Relaxed surfaces of GaNi8Co12NaInB6 (F-43m)

Miller indices refer to the conventional cell with roughly a = 10.6 Å. A slab's termination, or an adsorbate's site, needn't be the most stable one. Unless it was free, the lattice is the bulk crystal's, which may come from another functional.

A (111) slab (12 B, 24 Co, 2 Ga, 2 In, 2 Na and 16 Ni atoms, net moment 33.1 μB), relaxed in RPBE with the first 41 atoms held:
58
Lattice="7.5653 0 0 -3.7827 6.5518 0 0 0 26.1982" pbc="T T F"
Ga 3.783 2.184 5.708
Co 2.569 0.002 6.294
Co 4.997 0.002 6.294
Co 1.286 2.224 6.294
Co 6.279 2.224 6.294
Co 2.5 4.326 6.294
Co 5.065 4.326 6.294
Ni 0 4.368 7
In 0 0 7.113
B -1.686 3.394 7.912
B 1.686 3.394 7.912
B 0 6.315 7.912
Co 2.528 1.459 8.27
Co 5.038 1.459 8.27
Co 3.783 3.633 8.27
Ni 0 2.299 8.523
Ni -1.791 5.402 8.523
Ni 1.791 5.402 8.523
Ni -1.715 3.378 9.95
Ni 1.715 3.378 9.95
Ni 0 6.348 9.95
Co 1.28 0.739 10.253
Co 6.285 0.739 10.253
Co 3.783 5.073 10.253
B 0 2.397 10.644
B -1.707 5.353 10.644
B 1.707 5.353 10.644
Na 3.783 2.184 10.794
Ni 0 4.368 11.361
Ga 0 0 12.339
Co 2.557 0.002 12.337
Co 5.009 0.002 12.337
Co 1.28 2.213 12.337
Co 6.285 2.213 12.337
Co 2.506 4.337 12.337
Co 5.059 4.337 12.337
Ni 3.783 2.184 13.327
In 0 4.368 13.883
B 2.076 1.199 14.034
B 5.489 1.199 14.034
B 3.783 4.154 14.034
Co 0 1.451 14.449
Co -2.526 5.826 14.449
Co 2.526 5.826 14.449
Ni 3.783 0.213 14.725
Ni 2.076 3.169 14.725
Ni 5.49 3.169 14.725
Ni 1.957 1.13 16.131
Ni 5.608 1.13 16.131
Ni 3.783 4.292 16.131
Co 0 2.934 16.376
Co -1.242 5.085 16.376
Co 1.242 5.085 16.376
B 3.783 0.24 16.753
B 2.1 3.156 16.753
B 5.466 3.156 16.753
Ni 3.783 2.184 17.354
Na 0 0 17.98

A (111) slab with H added as an adsorbate (12 B, 24 Co, 2 Ga, 1 H, 2 In, 2 Na and 16 Ni atoms, net moment 32.5 μB), relaxed in RPBE with the first 40 atoms held:
59
Lattice="7.5653 0 0 -3.7827 6.5518 0 0 0 26.1982" pbc="T T F"
Na 0 0 5.715
Ni 3.783 2.184 6.355
B 3.783 0.239 6.948
B 2.098 3.156 6.948
B 5.467 3.156 6.948
Co 0 2.933 7.327
Co -1.242 5.085 7.327
Co 1.242 5.085 7.327
Ni 1.951 1.127 7.572
Ni 5.614 1.127 7.572
Ni 3.783 4.299 7.572
Ni 3.783 0.213 8.973
Ni 2.076 3.169 8.973
Ni 5.489 3.169 8.973
Co 0 1.474 9.27
Co -2.506 5.815 9.27
Co 2.506 5.815 9.27
B 2.076 1.199 9.664
B 5.489 1.199 9.664
B 3.783 4.154 9.664
In 0 4.368 9.815
Ni 3.783 2.184 10.371
Ga 0 0 11.359
Co 2.557 0.002 11.361
Co 5.009 0.002 11.361
Co 1.28 2.213 11.361
Co 6.285 2.213 11.361
Co 2.506 4.337 11.361
Co 5.059 4.337 11.361
Ni 0 4.368 12.337
Na 3.783 2.184 12.904
B 0 2.397 13.055
B -1.707 5.353 13.055
B 1.707 5.353 13.055
Co 1.28 0.739 13.445
Co 6.285 0.739 13.445
Co 3.783 5.073 13.445
Ni -1.715 3.378 13.748
Ni 1.715 3.378 13.748
Ni 0 6.348 13.748
Ni -0.002 2.315 15.18
Ni -1.777 5.393 15.164
Ni 1.777 5.395 15.18
Co 2.525 1.461 15.424
Co 5.043 1.456 15.424
Co 3.78 3.634 15.424
B -1.698 3.388 15.789
B 1.674 3.401 15.792
B 0 6.328 15.789
In -3.756 6.536 16.543
Ni 0.001 4.367 16.757
Co 2.59 0 17.417
Co 5.04 0.015 17.405
Co 1.306 2.203 17.398
Co 6.289 2.18 17.405
Co 2.528 4.319 17.398
Co 5.077 4.308 17.417
Ga 3.789 2.18 17.993
H -1.009 4.95 18.08

A (111) slab with H added as an adsorbate (12 B, 24 Co, 2 Ga, 1 H, 2 In, 2 Na and 16 Ni atoms, net moment 33.4 μB), relaxed in RPBE with the first 41 atoms held:
59
Lattice="7.5653 0 0 -3.7827 6.5518 0 0 0 26.1982" pbc="T T F"
Ga 3.783 2.184 5.708
Co 2.569 0.002 6.294
Co 4.997 0.002 6.294
Co 1.286 2.224 6.294
Co 6.279 2.224 6.294
Co 2.5 4.326 6.294
Co 5.065 4.326 6.294
Ni 0 4.368 7
In 0 0 7.113
B -1.686 3.394 7.912
B 1.686 3.394 7.912
B 0 6.315 7.912
Co 2.528 1.459 8.27
Co 5.038 1.459 8.27
Co 3.783 3.633 8.27
Ni 0 2.299 8.523
Ni -1.791 5.402 8.523
Ni 1.791 5.402 8.523
Ni -1.715 3.378 9.95
Ni 1.715 3.378 9.95
Ni 0 6.348 9.95
Co 1.28 0.739 10.253
Co 6.285 0.739 10.253
Co 3.783 5.073 10.253
B 0 2.397 10.644
B -1.707 5.353 10.644
B 1.707 5.353 10.644
Na 3.783 2.184 10.794
Ni 0 4.368 11.361
Ga 0 0 12.339
Co 2.557 0.002 12.337
Co 5.009 0.002 12.337
Co 1.28 2.213 12.337
Co 6.285 2.213 12.337
Co 2.506 4.337 12.337
Co 5.059 4.337 12.337
Ni 3.783 2.184 13.327
In 0 4.368 13.883
B 2.076 1.199 14.034
B 5.489 1.199 14.034
B 3.783 4.154 14.034
Co 0 1.454 14.465
Co -2.523 5.825 14.465
Co 2.523 5.825 14.465
Ni 3.783 0.211 14.716
Ni 2.074 3.17 14.716
Ni 5.491 3.17 14.716
Ni 1.961 1.132 16.127
Ni 5.604 1.132 16.127
Ni 3.783 4.287 16.127
Co 0 2.928 16.418
Co -1.247 5.088 16.418
Co 1.247 5.088 16.418
B 3.783 0.269 16.734
B 2.125 3.141 16.734
B 5.441 3.141 16.734
Ni 3.783 2.184 17.373
H 0 4.368 17.394
Na 0 0 17.965
